Relaxed structures from a DFT study of these cases:
- Mo(CO)6 adsorbed on dried amorphous SiO2, with strained, exposed Si and 1.4 free OH per nm²
- the reaction Mo(CO)6 → Mo(CO)5* + CO on dried amorphous SiO2, with strained, exposed Si and 1.4 free OH per nm²
- the reaction Mo(CO)6 → MoC6O6* (in which the surface's Si-O bond parts) on dried amorphous SiO2, with strained, exposed Si and 1.4 free OH per nm²

They can include metastable forms and reference structures, such as a clean host or a free molecule. Learned potentials proposed many of the starting structures, and made any amorphous part.

A slab (C6H8MoO64Si29), relaxed in r2SCAN+rVV10 with the first 34 atoms held:
108
Lattice="12.0481 0 0 -0.1842 12.0409 0 0 0 30" pbc="T T F"
H 6.495 8.504 6
H 1.397 2.37 6.221
H 5.891 4.253 6.189
H 11.44 11.547 6.236
O 0.269 11.59 6.618
O 0.771 2.226 6.933
O 8.161 3.645 7.092
H 10.634 4.226 7.212
Si 6.606 3.958 7.436
Si 6.571 8.685 7.449
Si 0.771 0.764 7.654
O 7.192 10.182 7.744
H 2.94 4.14 7.884
Si 9.444 3.98 8.027
O 5.941 2.668 8.148
O 7.549 7.546 8.092
O 5.076 8.57 8.086
O 2.237 0.405 8.21
O 6.488 5.182 8.481
O 9.145 0.083 8.704
O 11.695 0.874 8.784
O 9.067 5.368 8.81
O 3.884 10.753 8.875
O 9.703 2.679 8.951
Si 7.654 6.183 8.968
Si 7.948 10.878 9
Si 3.326 0.06 9.346
Si 10.2 1.178 9.301
Si 4.285 9.267 9.312
O 8.806 9.659 9.647
O 2.968 8.441 9.835
O 6.863 11.426 10.101
O 5.329 9.28 10.562
O 2.308 11.819 10.685
Si 2.975 4.3 9.358
O 3.059 5.892 9.534
Si 5.34 2.51 9.637
O 4.484 1.144 9.654
O 4.331 3.702 10.002
O 1.743 3.656 10.219
O 7.384 6.414 10.547
Si 2.856 7.047 10.617
O 6.587 2.663 10.657
O 10.48 1.08 10.868
O 1.404 6.806 11.303
Si 9.113 9.53 11.277
O 9.185 3.252 11.521
Si 7.751 2.521 11.745
O 4.091 7.132 11.678
O 10.528 10.172 11.729
Si 7.08 11.631 11.677
O 8.129 0.943 11.819
Si 1.376 3.331 11.778
O 9.012 7.999 11.786
Si 10.464 2.301 11.918
O 11.819 3.16 11.893
Si 7.732 7.013 12.005
Si 5.048 8.427 11.958
O 7.958 10.342 12.085
Si 2.039 0.306 12.162
O 2.113 1.945 12.228
O 6.455 7.879 12.531
O 0.32 11.931 12.492
O 5.809 11.94 12.643
O 1.779 4.635 12.702
Si 1.198 6.174 12.79
O 4.318 9.4 13.013
Si 11.352 10.77 13.003
O 8.05 5.885 13.123
O 7.281 2.954 13.2
O 10.199 1.601 13.33
O 2.837 11.657 13.258
O 11.735 6.114 13.385
O 0.252 9.569 13.534
O 1.938 7.307 13.718
O 4.802 4.415 13.827
Si 3.617 10.451 14.025
O 10.282 11.335 14.148
Si 9.356 0.522 14.242
Si 6.281 0.084 14.275
O 7.716 11.722 14.309
Si 1.204 8.598 14.428
Si 8.218 5.699 14.745
Si 7.578 2.642 14.762
C 4.409 4.187 14.875
O 2.476 9.58 14.868
O 4.873 11.179 14.858
O 6.287 1.579 14.987
Si 11.352 6.413 14.963
O 9.735 6.229 15.087
O 8.851 1.735 15.277
O 1.059 2.631 15.267
O 7.873 4.169 15.283
H 7.077 7.527 15.352
O 0.052 7.837 15.356
O 7.132 6.589 15.549
C 1.942 3.137 15.795
O -0.019 5.336 15.971
H 11.577 4.494 16.064
Mo 3.58 3.915 16.741
C 2.961 5.869 16.657
O 2.664 6.971 16.69
C 4.195 1.979 17.062
O 4.485 0.912 17.345
C 5.313 4.547 17.662
O 6.275 4.859 18.188
C 2.604 3.82 18.54
O 2.035 3.798 19.529

A slab (C6H8MoO64Si29), relaxed in r2SCAN+rVV10 with the first 34 atoms held:
108
Lattice="12.0481 0 0 -0.1842 12.0409 0 0 0 30" pbc="T T F"
H 6.495 8.504 6
H 1.397 2.37 6.221
H 5.891 4.253 6.189
H 11.44 11.547 6.236
O 0.269 11.59 6.618
O 0.771 2.226 6.933
O 8.161 3.645 7.092
H 10.634 4.226 7.212
Si 6.606 3.958 7.436
Si 6.571 8.685 7.449
Si 0.771 0.764 7.654
O 7.192 10.182 7.744
H 2.94 4.14 7.884
Si 9.444 3.98 8.027
O 5.941 2.668 8.148
O 7.549 7.546 8.092
O 5.076 8.57 8.086
O 2.237 0.405 8.21
O 6.488 5.182 8.481
O 9.145 0.083 8.704
O 11.695 0.874 8.784
O 9.067 5.368 8.81
O 3.884 10.753 8.875
O 9.703 2.679 8.951
Si 7.654 6.183 8.968
Si 7.948 10.878 9
Si 3.326 0.06 9.346
Si 10.2 1.178 9.301
Si 4.285 9.267 9.312
O 8.806 9.659 9.647
O 2.968 8.441 9.835
O 6.863 11.426 10.101
O 5.329 9.28 10.562
O 2.308 11.819 10.685
Si 2.975 4.3 9.358
O 3.059 5.892 9.534
Si 5.34 2.51 9.637
O 4.484 1.144 9.654
O 4.332 3.701 10.002
O 1.744 3.655 10.219
O 7.383 6.414 10.547
Si 2.857 7.047 10.618
O 6.588 2.663 10.657
O 10.48 1.079 10.868
O 1.405 6.806 11.305
Si 9.114 9.531 11.277
O 9.185 3.251 11.52
Si 7.752 2.521 11.745
O 4.093 7.132 11.678
O 10.529 10.172 11.728
Si 7.08 11.63 11.677
O 8.128 0.943 11.82
Si 1.377 3.331 11.778
O 9.013 7.999 11.785
Si 10.465 2.301 11.918
O 11.819 3.159 11.894
Si 7.734 7.012 12.005
Si 5.049 8.427 11.958
O 7.958 10.342 12.085
Si 2.039 0.305 12.162
O 2.114 1.944 12.228
O 6.456 7.878 12.532
O 0.32 11.93 12.493
O 5.808 11.939 12.643
O 1.781 4.634 12.702
Si 1.2 6.172 12.791
O 4.321 9.399 13.015
Si 11.353 10.768 13.003
O 8.053 5.885 13.122
O 7.282 2.957 13.2
O 10.199 1.601 13.33
O 2.837 11.656 13.257
O 11.737 6.113 13.384
O 0.253 9.568 13.534
O 1.939 7.305 13.721
O 4.829 4.452 13.857
Si 3.617 10.45 14.026
O 10.282 11.334 14.148
Si 9.356 0.521 14.242
Si 6.281 0.084 14.275
O 7.716 11.721 14.309
Si 1.204 8.597 14.428
Si 8.22 5.698 14.744
Si 7.578 2.642 14.761
C 4.436 4.226 14.905
O 2.476 9.579 14.869
O 4.872 11.18 14.859
O 6.287 1.581 14.985
Si 11.353 6.41 14.963
O 9.737 6.223 15.088
O 8.851 1.734 15.277
O 1.108 2.636 15.276
O 7.875 4.169 15.285
H 7.04 7.515 15.301
O 0.052 7.835 15.357
O 7.132 6.591 15.543
C 1.982 3.151 15.81
O -0.013 5.333 15.969
H 11.582 4.491 16.065
C 2.967 5.891 16.685
O 2.652 6.989 16.713
Mo 3.605 3.944 16.767
C 4.236 2.014 17.094
O 4.533 0.949 17.377
C 5.337 4.58 17.69
O 6.303 4.887 18.211
C 2.614 3.837 18.557
O 2.028 3.801 19.537

A slab (C6H8MoO64Si29), relaxed in r2SCAN+rVV10 with the first 34 atoms held:
108
Lattice="12.0481 0 0 -0.1842 12.0409 0 0 0 30" pbc="T T F"
H 6.495 8.504 6
H 1.397 2.37 6.221
H 5.891 4.253 6.189
H 11.44 11.547 6.236
O 0.269 11.59 6.618
O 0.771 2.226 6.933
O 8.161 3.645 7.092
H 10.634 4.226 7.212
Si 6.606 3.958 7.436
Si 6.571 8.685 7.449
Si 0.771 0.764 7.654
O 7.192 10.182 7.744
H 2.94 4.14 7.884
Si 9.444 3.98 8.027
O 5.941 2.668 8.148
O 7.549 7.546 8.092
O 5.076 8.57 8.086
O 2.237 0.405 8.21
O 6.488 5.182 8.481
O 9.145 0.083 8.704
O 11.695 0.874 8.784
O 9.067 5.368 8.81
O 3.884 10.753 8.875
O 9.703 2.679 8.951
Si 7.654 6.183 8.968
Si 7.948 10.878 9
Si 3.326 0.06 9.346
Si 10.2 1.178 9.301
Si 4.285 9.267 9.312
O 8.806 9.659 9.647
O 2.968 8.441 9.835
O 6.863 11.426 10.101
O 5.329 9.28 10.562
O 2.308 11.819 10.685
Si 2.977 4.299 9.357
O 3.064 5.891 9.529
Si 5.341 2.509 9.637
O 4.484 1.144 9.654
O 4.332 3.7 10.004
O 1.745 3.654 10.218
O 7.393 6.406 10.551
Si 2.861 7.045 10.613
O 6.588 2.66 10.656
O 10.477 1.077 10.868
O 1.407 6.799 11.294
Si 9.115 9.526 11.277
O 9.185 3.25 11.522
Si 7.751 2.521 11.746
O 4.09 7.129 11.677
O 10.532 10.166 11.726
Si 7.08 11.626 11.677
O 8.125 0.942 11.828
Si 1.377 3.327 11.776
O 9.015 7.995 11.786
Si 10.464 2.298 11.918
O 11.819 3.157 11.894
Si 7.73 7.017 12.011
Si 5.047 8.427 11.958
O 7.964 10.344 12.084
Si 2.037 0.3 12.163
O 2.11 1.941 12.232
O 6.453 7.882 12.515
O 0.318 11.924 12.492
O 5.806 11.93 12.643
O 1.782 4.629 12.703
Si 1.203 6.169 12.778
O 4.309 9.4 13.007
Si 11.35 10.762 13.003
O 8.041 5.893 13.139
O 7.279 2.963 13.199
O 10.201 1.599 13.332
O 2.83 11.652 13.262
O 11.735 6.113 13.362
O 0.247 9.562 13.541
O 1.939 7.299 13.714
O 4.795 4.434 13.864
Si 3.614 10.445 14.026
O 10.281 11.331 14.146
Si 9.353 0.516 14.238
Si 6.278 0.075 14.274
O 7.714 11.719 14.308
Si 1.203 8.588 14.426
Si 8.236 5.695 14.747
Si 7.576 2.636 14.758
C 4.434 4.231 14.927
Si 11.376 6.383 14.948
O 2.473 9.57 14.871
O 4.862 11.183 14.862
O 6.283 1.576 14.978
O 9.772 6.153 15.103
O 8.849 1.731 15.274
O 7.865 4.162 15.292
O 1.179 2.558 15.405
O 0.057 7.814 15.355
O 7.204 6.706 15.474
C 2.045 3.099 15.919
O 0.05 5.296 15.92
H 11.666 4.44 15.98
H 7.118 6.648 16.428
C 2.93 5.895 16.714
O 2.586 6.982 16.746
Mo 3.666 3.983 16.827
C 4.408 2.097 17.201
O 4.774 1.066 17.523
C 5.356 4.793 17.63
O 6.309 5.265 18.057
C 2.747 3.877 18.655
O 2.21 3.847 19.662

A slab (C6H8MoO64Si29), relaxed in r2SCAN+rVV10 with the first 34 atoms held:
108
Lattice="12.0481 0 0 -0.1842 12.0409 0 0 0 30" pbc="T T F"
H 6.495 8.504 6
H 1.397 2.37 6.221
H 5.891 4.253 6.189
H 11.44 11.547 6.236
O 0.269 11.59 6.618
O 0.771 2.226 6.933
O 8.161 3.645 7.092
H 10.634 4.226 7.212
Si 6.606 3.958 7.436
Si 6.571 8.685 7.449
Si 0.771 0.764 7.654
O 7.192 10.182 7.744
H 2.94 4.14 7.884
Si 9.444 3.98 8.027
O 5.941 2.668 8.148
O 7.549 7.546 8.092
O 5.076 8.57 8.086
O 2.237 0.405 8.21
O 6.488 5.182 8.481
O 9.145 0.083 8.704
O 11.695 0.874 8.784
O 9.067 5.368 8.81
O 3.884 10.753 8.875
O 9.703 2.679 8.951
Si 7.654 6.183 8.968
Si 7.948 10.878 9
Si 3.326 0.06 9.346
Si 10.2 1.178 9.301
Si 4.285 9.267 9.312
O 8.806 9.659 9.647
O 2.968 8.441 9.835
O 6.863 11.426 10.101
O 5.329 9.28 10.562
O 2.308 11.819 10.685
Si 2.95 4.298 9.367
O 4.472 1.153 9.65
Si 5.328 2.516 9.63
O 2.963 5.886 9.593
O 4.326 3.718 9.994
O 1.728 3.624 10.215
O 7.347 6.419 10.538
O 6.582 2.637 10.637
Si 2.837 7.069 10.657
O 10.479 1.099 10.873
Si 9.113 9.492 11.289
O 1.416 6.937 11.428
O 9.142 3.25 11.546
Si 7.72 2.494 11.748
O 4.095 7.126 11.69
Si 7.087 11.607 11.676
O 8.132 0.923 11.833
Si 1.341 3.351 11.78
O 8.982 7.954 11.797
O 10.53 10.101 11.797
Si 10.441 2.322 11.928
O 11.781 3.204 11.888
Si 5.045 8.432 11.943
Si 7.674 6.995 12.009
O 7.963 10.32 12.082
Si 2.035 0.305 12.163
O 2.037 1.944 12.237
O 6.442 7.913 12.536
O 0.353 11.828 12.532
O 5.806 11.893 12.631
O 1.763 4.673 12.677
Si 1.126 6.189 12.842
O 4.288 9.43 12.934
O 7.841 5.828 13.115
Si 11.327 10.735 13.078
O 7.17 2.902 13.178
O 11.609 5.988 13.229
O 2.903 11.732 13.237
O 10.216 1.622 13.348
O 0.156 9.528 13.74
O 1.685 7.268 13.959
Si 3.682 10.505 13.963
Si 9.324 0.566 14.24
O 10.255 11.37 14.175
Si 6.283 0.023 14.262
O 7.718 11.721 14.298
Si 1.29 8.73 14.577
Si 8.012 5.455 14.708
Si 7.366 2.581 14.759
O 9.613 5.209 14.841
Si 11.068 5.849 14.756
O 2.59 9.659 14.824
O 4.924 11.101 14.858
O 6.153 1.488 14.98
O 8.736 1.794 15.219
O 7.322 4.097 15.319
O 11.015 7.395 15.342
H 7.494 7.549 15.416
O 0.098 4.985 15.591
O 7.429 6.62 15.647
O 0.677 8.529 16.119
H 11.85 4.465 16.342
C 11.542 8.018 16.409
O 8.118 9.355 16.463
C 8.964 8.982 17.148
O 9.479 5.317 18.036
C 9.826 6.405 18.143
O 11.778 11.257 18.241
Mo 10.528 8.32 18.26
C 11.323 10.208 18.278
C 0.156 7.662 19.265
O 1.105 7.306 19.79
C 9.513 8.67 20.013
O 8.938 8.87 20.981

A slab (C6H8MoO64Si29), relaxed in r2SCAN+rVV10 with the first 34 atoms held:
108
Lattice="12.0481 0 0 -0.1842 12.0409 0 0 0 30" pbc="T T F"
H 6.495 8.504 6
H 1.397 2.37 6.221
H 5.891 4.253 6.189
H 11.44 11.547 6.236
O 0.269 11.59 6.618
O 0.771 2.226 6.933
O 8.161 3.645 7.092
H 10.634 4.226 7.212
Si 6.606 3.958 7.436
Si 6.571 8.685 7.449
Si 0.771 0.764 7.654
O 7.192 10.182 7.744
H 2.94 4.14 7.884
Si 9.444 3.98 8.027
O 5.941 2.668 8.148
O 7.549 7.546 8.092
O 5.076 8.57 8.086
O 2.237 0.405 8.21
O 6.488 5.182 8.481
O 9.145 0.083 8.704
O 11.695 0.874 8.784
O 9.067 5.368 8.81
O 3.884 10.753 8.875
O 9.703 2.679 8.951
Si 7.654 6.183 8.968
Si 7.948 10.878 9
Si 3.326 0.06 9.346
Si 10.2 1.178 9.301
Si 4.285 9.267 9.312
O 8.806 9.659 9.647
O 2.968 8.441 9.835
O 6.863 11.426 10.101
O 5.329 9.28 10.562
O 2.308 11.819 10.685
Si 2.985 4.294 9.356
O 3.071 5.887 9.521
Si 5.343 2.503 9.634
O 4.483 1.142 9.651
O 4.342 3.699 10.007
O 1.754 3.642 10.211
O 6.603 2.626 10.638
O 7.392 6.403 10.552
Si 2.869 7.04 10.605
O 10.456 1.072 10.87
O 1.417 6.795 11.287
Si 9.114 9.524 11.274
O 9.174 3.239 11.545
O 4.103 7.121 11.663
O 10.532 10.162 11.715
Si 7.069 11.617 11.683
Si 7.735 2.517 11.759
Si 1.378 3.319 11.768
O 9.016 7.994 11.785
O 8.111 0.935 11.89
Si 10.463 2.294 11.924
O 11.818 3.153 11.876
Si 7.737 7.008 12.012
Si 5.052 8.419 11.956
O 7.962 10.338 12.084
Si 2.028 0.292 12.162
O 2.101 1.931 12.232
O 6.459 7.877 12.522
O 0.307 11.921 12.49
O 5.784 11.904 12.637
O 1.791 4.62 12.689
Si 1.212 6.159 12.768
O 4.307 9.38 13.013
Si 11.334 10.763 13
O 8.068 5.894 13.141
O 7.206 2.996 13.18
O 10.227 1.595 13.341
O 11.739 6.099 13.332
O 2.817 11.629 13.255
O 0.231 9.566 13.549
O 1.935 7.293 13.711
Si 3.6 10.427 14.025
O 10.238 11.324 14.122
Si 9.315 0.522 14.209
Si 6.247 0.069 14.27
O 4.842 5.264 14.266
O 7.681 11.704 14.326
Si 1.187 8.579 14.42
Si 7.507 2.651 14.74
Si 8.258 5.683 14.756
O 6.227 1.576 14.949
Si 11.406 6.344 14.928
O 2.463 9.551 14.871
O 4.844 11.164 14.864
O 9.806 6.106 15.102
O 8.795 1.753 15.217
O 7.804 4.177 15.275
O 0.04 7.795 15.336
C 4.595 5.154 15.375
O 7.277 6.659 15.598
H 7.519 7.583 15.679
H 11.873 4.373 15.896
O 0.15 5.275 15.861
O 1.903 2.769 16.331
C 2.686 3.517 16.699
C 2.783 6.445 17.284
O 2.137 7.385 17.31
Mo 4.091 4.863 17.353
C 5.544 3.436 17.558
O 6.397 2.69 17.713
C 5.465 6.241 18.017
O 6.192 7.019 18.425
C 3.51 4.496 19.285
O 3.177 4.28 20.355

A slab (C5H8MoO63Si29), relaxed in r2SCAN+rVV10 with the first 34 atoms held:
106
Lattice="12.0481 0 0 -0.1842 12.0409 0 0 0 30" pbc="T T F"
H 6.495 8.504 6
H 1.397 2.37 6.221
H 5.891 4.253 6.189
H 11.44 11.547 6.236
O 0.269 11.59 6.618
O 0.771 2.226 6.933
O 8.161 3.645 7.092
H 10.634 4.226 7.212
Si 6.606 3.958 7.436
Si 6.571 8.685 7.449
Si 0.771 0.764 7.654
O 7.192 10.182 7.744
H 2.94 4.14 7.884
Si 9.444 3.98 8.027
O 5.941 2.668 8.148
O 7.549 7.546 8.092
O 5.076 8.57 8.086
O 2.237 0.405 8.21
O 6.488 5.182 8.481
O 9.145 0.083 8.704
O 11.695 0.874 8.784
O 9.067 5.368 8.81
O 3.884 10.753 8.875
O 9.703 2.679 8.951
Si 7.654 6.183 8.968
Si 7.948 10.878 9
Si 3.326 0.06 9.346
Si 10.2 1.178 9.301
Si 4.285 9.267 9.312
O 8.806 9.659 9.647
O 2.968 8.441 9.835
O 6.863 11.426 10.101
O 5.329 9.28 10.562
O 2.308 11.819 10.685
Si 2.983 4.288 9.351
O 3.073 5.88 9.516
O 4.485 1.14 9.649
Si 5.342 2.502 9.634
O 4.337 3.694 10.008
O 1.744 3.627 10.187
O 6.597 2.627 10.643
O 7.395 6.398 10.554
Si 2.868 7.038 10.593
O 10.449 1.065 10.871
O 1.4 6.802 11.246
Si 9.112 9.526 11.276
O 9.163 3.236 11.55
Si 1.36 3.308 11.743
O 4.097 7.117 11.658
O 10.529 10.156 11.73
Si 7.064 11.618 11.685
Si 7.724 2.517 11.77
O 9.015 7.994 11.783
O 8.106 0.935 11.895
Si 10.449 2.287 11.923
O 11.802 3.149 11.859
Si 7.74 7.006 12.013
Si 5.049 8.414 11.954
O 7.957 10.337 12.085
Si 2.028 0.284 12.166
O 2.084 1.926 12.22
O 6.456 7.867 12.524
O 0.316 11.889 12.504
O 1.759 4.627 12.643
O 5.782 11.907 12.643
Si 1.199 6.168 12.724
O 4.314 9.372 13.017
Si 11.326 10.753 13.022
O 7.195 2.996 13.19
O 8.086 5.906 13.153
O 2.831 11.62 13.243
O 10.225 1.591 13.343
O 11.731 6.115 13.314
O 0.182 9.535 13.602
O 1.93 7.304 13.657
Si 3.607 10.425 14.025
O 10.232 11.324 14.136
Si 9.31 0.523 14.218
O 4.378 5.033 14.211
Si 6.246 0.071 14.279
O 7.678 11.704 14.329
Si 1.2 8.567 14.418
Si 7.497 2.654 14.753
Si 8.248 5.68 14.77
Si 11.405 6.33 14.906
O 2.464 9.543 14.861
O 4.848 11.157 14.867
O 6.227 1.573 14.969
C 3.525 4.882 14.963
O 9.82 6.077 15.122
O 8.792 1.755 15.221
O 7.825 4.171 15.285
O 1.759 1.565 15.384
H 7.267 7.587 15.432
O 0.117 7.718 15.376
O 7.268 6.645 15.612
C 1.941 2.62 15.8
O 0.108 5.138 15.782
H 11.586 4.39 15.984
Mo 2.299 4.484 16.546
C 2.659 6.392 17.211
C 3.981 3.853 17.296
O 2.893 7.457 17.556
O 4.991 3.476 17.706
C 1.45 3.978 18.341
O 1.104 3.659 19.385

A slab (C6H8MoO64Si29), relaxed in r2SCAN+rVV10 with the first 34 atoms held:
108
Lattice="12.0481 0 0 -0.1842 12.0409 0 0 0 30" pbc="T T F"
H 6.495 8.504 6
H 1.397 2.37 6.221
H 5.891 4.253 6.189
H 11.44 11.547 6.236
O 0.269 11.59 6.618
O 0.771 2.226 6.933
O 8.161 3.645 7.092
H 10.634 4.226 7.212
Si 6.606 3.958 7.436
Si 6.571 8.685 7.449
Si 0.771 0.764 7.654
O 7.192 10.182 7.744
H 2.94 4.14 7.884
Si 9.444 3.98 8.027
O 5.941 2.668 8.148
O 7.549 7.546 8.092
O 5.076 8.57 8.086
O 2.237 0.405 8.21
O 6.488 5.182 8.481
O 9.145 0.083 8.704
O 11.695 0.874 8.784
O 9.067 5.368 8.81
O 3.884 10.753 8.875
O 9.703 2.679 8.951
Si 7.654 6.183 8.968
Si 7.948 10.878 9.001
Si 3.326 0.06 9.347
Si 10.2 1.178 9.301
Si 4.285 9.267 9.312
O 8.806 9.659 9.647
O 2.968 8.441 9.835
O 6.863 11.426 10.101
O 5.329 9.28 10.562
O 2.308 11.819 10.685
Si 2.945 4.299 9.367
Si 5.325 2.519 9.63
O 2.955 5.886 9.598
O 4.471 1.154 9.651
O 4.321 3.719 9.992
O 1.723 3.623 10.215
O 7.353 6.416 10.537
O 6.575 2.647 10.643
Si 2.832 7.071 10.66
O 10.483 1.1 10.873
Si 9.114 9.494 11.29
O 1.408 6.942 11.43
O 9.141 3.254 11.542
Si 7.72 2.498 11.746
O 4.087 7.129 11.695
Si 7.09 11.61 11.675
O 8.131 0.928 11.821
Si 1.336 3.352 11.781
O 8.988 7.956 11.793
O 10.532 10.102 11.804
Si 10.438 2.323 11.928
O 11.777 3.207 11.893
Si 5.049 8.429 11.943
Si 7.682 6.996 12.009
O 7.966 10.325 12.082
Si 2.038 0.305 12.164
O 2.03 1.945 12.237
O 6.443 7.902 12.525
O 0.363 11.816 12.543
O 5.812 11.899 12.633
O 1.757 4.676 12.676
Si 1.125 6.193 12.845
O 4.298 9.434 12.933
O 7.867 5.813 13.098
Si 11.328 10.731 13.088
O 7.183 2.902 13.184
O 2.916 11.741 13.233
O 10.207 1.626 13.349
O 11.609 6 13.251
O 0.144 9.519 13.763
O 1.694 7.271 13.958
Si 3.694 10.512 13.957
O 10.265 11.377 14.185
Si 6.289 0.028 14.264
Si 9.331 0.567 14.253
O 7.723 11.729 14.298
Si 1.302 8.732 14.576
Si 8.025 5.459 14.687
Si 7.377 2.582 14.764
Si 11.088 5.824 14.78
O 2.595 9.671 14.815
O 9.621 5.21 14.875
O 4.929 11.109 14.86
O 6.16 1.493 14.986
O 8.745 1.797 15.234
O 7.331 4.104 15.321
O 11.069 7.342 15.436
O 7.449 6.742 15.473
O 0.127 4.912 15.551
O 0.735 8.515 16.136
H 11.936 4.45 16.356
H 7.33 6.649 16.422
C 11.654 7.93 16.485
O 8.866 10.262 17.112
C 9.551 9.496 17.618
O 8.63 5.87 18.043
C 9.448 6.675 18.162
Mo 10.826 8.122 18.454
C 0.152 9.613 18.818
O 0.902 10.446 19.035
C 0.12 6.726 19.139
O 0.874 5.934 19.474
C 10.041 8.431 20.32
O 9.598 8.618 21.359
